Relaxed surfaces of InH2Rh2 (I4/mmm)

Miller indices refer to the conventional cell with roughly a = 3.1 Å, c = 10.5 Å. A slab's termination, or an adsorbate's site, needn't be the most stable one. Unless it was free, the lattice is the bulk crystal's, which may come from another functional.

A (001) slab (6 H, 3 In and 6 Rh atoms), relaxed in r2SCAN+rVV10:
15
Lattice="3.1152 0 0 0 3.1152 0 0 0 30.5756" pbc="T T F"
H 0 1.558 7.459
Rh 1.558 1.558 8.232
In 0 0 9.824
Rh 1.558 1.558 11.547
H 1.558 0 12.566
H 0 1.558 12.566
Rh 0 0 13.644
In 1.558 1.558 15.288
Rh 0 0 16.932
H 1.558 0 18.009
H 0 1.558 18.01
Rh 1.558 1.558 19.029
In 0 0 20.752
Rh 1.558 1.558 22.343
H 0 1.558 23.116

A (103) slab (12 H, 6 In and 12 Rh atoms), relaxed in r2SCAN+rVV10:
30
Lattice="3.1152 0 0 -1.5576 7.1501 0 0 0 27.3084" pbc="T T F"
H 0 0.999 7.32
H 1.558 2.212 7.33
In 1.558 5.236 7.622
Rh 1.558 0.361 7.845
Rh 0 2.929 7.867
H 1.558 0.119 9.557
Rh 0 5.354 9.972
In 1.558 3.076 10.082
Rh 0 0.809 10.318
H 1.558 6.15 10.677
H 0 5.114 11.819
Rh 0 3.314 12.355
In 1.558 1.051 12.518
Rh 1.558 5.902 12.548
H 1.558 4.114 13.059
H 0 3.085 14.25
Rh 0 1.297 14.761
In 0 6.148 14.79
Rh 1.558 3.885 14.953
H 1.558 2.085 15.489
H 0 1.049 16.631
Rh 1.558 6.39 16.991
In 0 4.123 17.227
Rh 1.558 1.845 17.336
H 0 7.08 17.752
Rh 1.558 4.269 19.442
Rh 0 6.838 19.464
In 0 1.963 19.686
H 0 4.987 19.979
H 1.558 6.2 19.988

A (102) slab (32 H, 16 In and 32 Rh atoms), relaxed in r2SCAN+rVV10:
80
Lattice="6.2304 0 0 0 12.4888 0 0 0 25.1394" pbc="T T F"
H 3.115 10.494 7.145
H 0 9.419 7.349
In 0 12.271 7.271
H 1.644 8.3 7.46
H 4.586 8.3 7.46
Rh 1.567 10.092 7.831
Rh 4.663 10.092 7.831
Rh 0 7.68 8.153
Rh 3.115 7.666 8.228
In 1.569 5.457 8.373
In 4.662 5.457 8.373
H 1.521 2.455 8.578
H 4.709 2.455 8.578
H 3.115 1.248 8.739
Rh 3.115 3.254 9.039
Rh 0 3.323 9.053
Rh 1.529 0.743 9.345
Rh 4.701 0.743 9.345
H 0 1.573 9.835
In 3.115 11.036 9.803
H 0 7.873 9.856
H 3.115 7.887 9.927
In 0 10.941 9.918
Rh 1.557 8.723 10.461
Rh 4.673 8.723 10.461
Rh 0 6.11 10.657
Rh 3.115 6.115 10.69
H 1.603 0.855 11.195
H 4.627 0.855 11.195
In 1.567 3.9 11.186
In 4.663 3.9 11.186
H 1.547 7.052 11.219
H 4.684 7.052 11.219
Rh 0 1.695 11.788
Rh 3.115 1.71 11.814
Rh 1.574 11.615 12.031
Rh 4.656 11.615 12.031
H 0 6.207 12.516
H 3.115 6.241 12.54
H 0 0.032 12.599
H 3.115 0.065 12.624
In 0 9.374 12.587
In 3.115 9.387 12.552
Rh 1.541 7.146 13.109
Rh 4.689 7.146 13.109
Rh 0 4.562 13.326
Rh 3.115 4.577 13.352
H 1.512 5.418 13.944
H 4.718 5.418 13.944
H 1.569 11.709 13.921
H 4.662 11.709 13.921
In 1.548 2.372 13.954
In 4.682 2.372 13.954
Rh 0 0.158 14.45
Rh 3.115 0.162 14.483
Rh 1.558 10.038 14.678
Rh 4.672 10.038 14.678
In 3.115 7.82 15.221
H 0 10.874 15.213
H 3.115 4.7 15.304
In 0 7.725 15.337
H 3.115 10.888 15.284
Rh 1.586 5.529 15.794
Rh 4.645 5.529 15.794
Rh 3.115 2.949 16.086
Rh 0 3.019 16.1
H 0 5.025 16.401
H 1.594 3.817 16.562
H 4.637 3.817 16.562
In 1.546 0.815 16.767
In 4.684 0.815 16.767
Rh 0 11.095 16.912
Rh 3.115 11.081 16.986
Rh 1.548 8.669 17.308
Rh 4.683 8.669 17.308
H 1.471 10.461 17.679
H 4.759 10.461 17.679
H 3.115 9.343 17.791
In 3.115 6.49 17.868
H 0 8.267 17.994

A (102) slab (16 H, 8 In and 16 Rh atoms), relaxed in r2SCAN+rVV10:
40
Lattice="3.1152 0 0 0 12.4888 0 0 0 24.8442" pbc="T T F"
Rh 0 5.948 7.441
In 1.558 3.768 7.579
H 1.558 6.806 7.58
H 1.558 0.907 7.821
H 0 12.178 8.043
Rh 0 1.659 8.31
Rh 1.558 11.732 8.721
In 0 9.514 8.842
H 0 6.345 9.087
Rh 1.558 7.352 9.442
Rh 0 4.534 9.927
In 1.558 2.319 10.443
H 1.558 5.424 10.378
H 1.558 11.821 10.469
Rh 0 0.139 11.092
Rh 1.558 10.047 11.164
In 0 7.832 11.62
H 0 4.672 11.731
H 0 10.936 11.792
Rh 1.558 5.641 12.241
Rh 0 2.991 12.603
H 1.558 3.96 13.113
H 1.558 10.184 13.053
In 1.558 0.799 13.224
Rh 0 11.074 13.68
Rh 1.558 8.492 13.752
In 0 6.313 14.401
H 0 9.299 14.375
H 0 3.208 14.466
Rh 1.558 4.097 14.917
Rh 0 1.28 15.402
H 1.558 2.286 15.757
In 1.558 11.606 16.002
Rh 0 9.388 16.123
Rh 1.558 6.973 16.534
H 1.558 8.942 16.801
H 0 7.725 17.024
H 0 1.826 17.264
In 0 4.863 17.266
Rh 1.558 2.684 17.403

A (316) slab (24 H, 12 In and 24 Rh atoms), relaxed in r2SCAN+rVV10:
60
Lattice="7.3178 0 0 -2.0131 8.301 0 0 0 23.9993" pbc="T T F"
H 2.69 3.277 7.082
H 2.221 1.335 7.257
H 4.73 5.649 7.344
In 2.697 7.677 7.257
Rh 3.874 1.961 7.548
Rh 3.183 4.932 7.513
In 0.616 5.429 7.969
H -1.605 7.528 8.104
Rh 1.288 2.743 8.155
Rh 0.065 8.126 8.256
In 5.96 3.187 8.687
Rh 6.534 0.52 8.938
H 0.905 1.147 8.887
Rh 5.436 5.936 8.938
H 3.698 5.182 9.11
H 1.71 3.033 9.788
Rh 2.528 6.549 9.83
H 4.265 7.231 9.789
In 4.006 0.921 9.924
Rh 3.479 3.605 10.009
Rh 0.537 4.321 10.568
H 6.997 0.841 10.681
In -0.009 7.018 10.696
Rh 1.438 1.449 10.833
H 2.344 4.874 10.753
Rh 5.901 2.146 11.47
In 5.33 4.808 11.493
H 0.373 2.723 11.599
H 3.008 6.799 11.593
Rh 4.771 7.514 11.61
H 5.66 0.522 12.406
H 0.977 4.598 12.4
Rh 1.883 8.108 12.39
In 3.338 2.513 12.507
Rh 2.767 5.175 12.529
H 6.324 2.447 13.246
Rh -0.088 5.872 13.166
In 1.359 0.303 13.303
H 1.67 6.48 13.318
Rh 0.813 3 13.431
Rh 5.189 3.716 13.991
In 4.662 6.4 14.076
H 4.402 0.09 14.21
Rh 6.14 0.772 14.17
H -0.36 4.288 14.211
H 4.97 2.139 14.889
Rh 3.231 1.385 15.061
H 0.445 6.174 15.112
Rh 2.134 6.801 15.061
In 2.708 4.134 15.312
Rh -0.728 7.496 15.743
Rh 0.063 4.578 15.844
H 0.941 8.094 15.895
In 0.734 1.892 16.031
Rh 5.484 2.389 16.486
Rh 4.793 5.36 16.451
H 3.938 1.672 16.656
H -0.871 5.985 16.743
In 3.958 7.945 16.742
H 5.978 4.044 16.917

A (112) slab (12 H, 6 In and 12 Rh atoms), relaxed in r2SCAN+rVV10:
30
Lattice="4.4056 0 0 0 5.843 0 0 0 25.7844" pbc="T T F"
Rh 0 3.448 7.483
In 2.203 5.095 7.611
H 1.028 2.031 7.718
H 3.378 2.031 7.718
Rh 0 0.683 8.454
Rh 2.203 2.565 9.134
H 1.101 1.284 9.807
H 3.304 1.284 9.807
In 0 4.209 9.892
Rh 2.203 5.734 10.478
Rh 0 1.819 11.253
In 2.203 3.348 11.835
H 1.099 0.41 11.866
H 3.307 0.41 11.866
Rh 0 4.868 12.519
Rh 2.203 1.005 13.266
In 0 2.525 13.949
H 1.104 5.462 13.919
H 3.301 5.462 13.919
Rh 2.203 4.054 14.532
Rh 0 0.139 15.306
In 2.203 1.664 15.893
H 1.101 4.589 15.977
H 3.304 4.589 15.977
Rh 0 3.308 16.65
Rh 2.203 5.19 17.331
H 1.175 3.842 18.066
H 3.231 3.842 18.066
In 0 0.778 18.174
Rh 2.203 2.425 18.302

A (105) slab (24 H, 12 In and 24 Rh atoms), relaxed in r2SCAN+rVV10:
60
Lattice="6.2304 0 0 -1.5576 9.4837 0 0 0 25.0061" pbc="T T F"
H 3.117 2.056 7.132
In -0.004 0.523 7.418
H 0 3.074 7.648
H 1.659 4.302 7.646
H 4.568 4.313 7.65
Rh 1.667 2.504 7.955
Rh 4.562 2.508 7.958
Rh 0.004 4.822 8.473
Rh 3.109 4.895 8.513
In 4.686 7.03 8.817
In 1.545 7.071 8.763
H 1.6 1.566 9.416
H 4.626 1.552 9.409
Rh 3.112 9.148 9.476
Rh 0.001 9.159 9.477
H -0.002 0.237 10.339
H 3.117 0.225 10.26
Rh -0.001 2.089 10.337
Rh 3.116 2.086 10.37
In 1.551 4.359 10.645
In 4.678 4.355 10.645
Rh 0.005 6.589 11.157
Rh 3.11 6.584 11.162
H 3.114 8.449 11.192
H 0.001 8.454 11.191
H 4.671 7.143 12.065
H 1.56 7.165 12.069
Rh 1.558 9.021 12.109
Rh 4.674 9 12.1
In 1.542 1.81 12.503
In 4.688 1.808 12.503
Rh -0.001 4.102 12.907
Rh 3.115 4.081 12.897
H 3.113 5.938 12.937
H 0.002 5.959 12.941
H 4.672 4.648 13.815
H 1.559 4.653 13.814
Rh 1.563 6.518 13.844
Rh 4.668 6.514 13.849
In -0.005 8.748 14.361
In 3.122 8.743 14.362
Rh 3.115 1.532 14.636
Rh 0.001 1.53 14.669
H 0.002 3.381 14.667
H 3.114 3.393 14.746
Rh 4.672 3.943 15.529
Rh 1.56 3.954 15.53
H 1.605 2.066 15.597
H 4.63 2.053 15.59
In 3.128 6.031 16.243
In -0.013 6.072 16.189
Rh 1.564 8.207 16.493
Rh 4.669 8.28 16.533
Rh 1.668 1.11 17.048
Rh 4.563 1.115 17.051
H 0 0.544 17.358
H 0.104 8.789 17.356
H 3.013 8.8 17.36
In 0.004 3.095 17.588
H 3.113 1.563 17.874

A (110) slab (12 H, 6 In and 12 Rh atoms), relaxed in r2SCAN+rVV10 with the first 10 atoms held:
30
Lattice="4.4056 0 0 -2.2028 5.4119 0 0 0 26.4553" pbc="T T F"
H -1.101 2.706 11.576
H 1.101 2.706 11.576
In 0 0 12.677
Rh 2.203 1.649 12.677
Rh 0 3.763 12.677
H -1.101 2.706 13.778
H 1.101 2.706 13.778
In 2.203 0 14.88
Rh 0 1.649 14.88
Rh 2.203 3.763 14.88
H -1.101 2.706 7.421
H 1.101 2.706 7.421
In 0 0 8.004
Rh 2.203 1.708 8.348
Rh 0 3.704 8.348
H -1.101 2.706 9.415
H 1.101 2.706 9.415
In 2.203 0 10.45
Rh 0 1.627 10.493
Rh 2.203 3.785 10.493
H -1.101 2.706 16.02
H 1.101 2.706 16.02
In 0 0 17.052
Rh 2.203 1.678 17.084
Rh 0 3.734 17.084
H -1.101 2.706 18.317
H 1.101 2.706 18.317
Rh 0 1.566 19.114
Rh 2.203 3.846 19.114
In 2.203 0 19.525
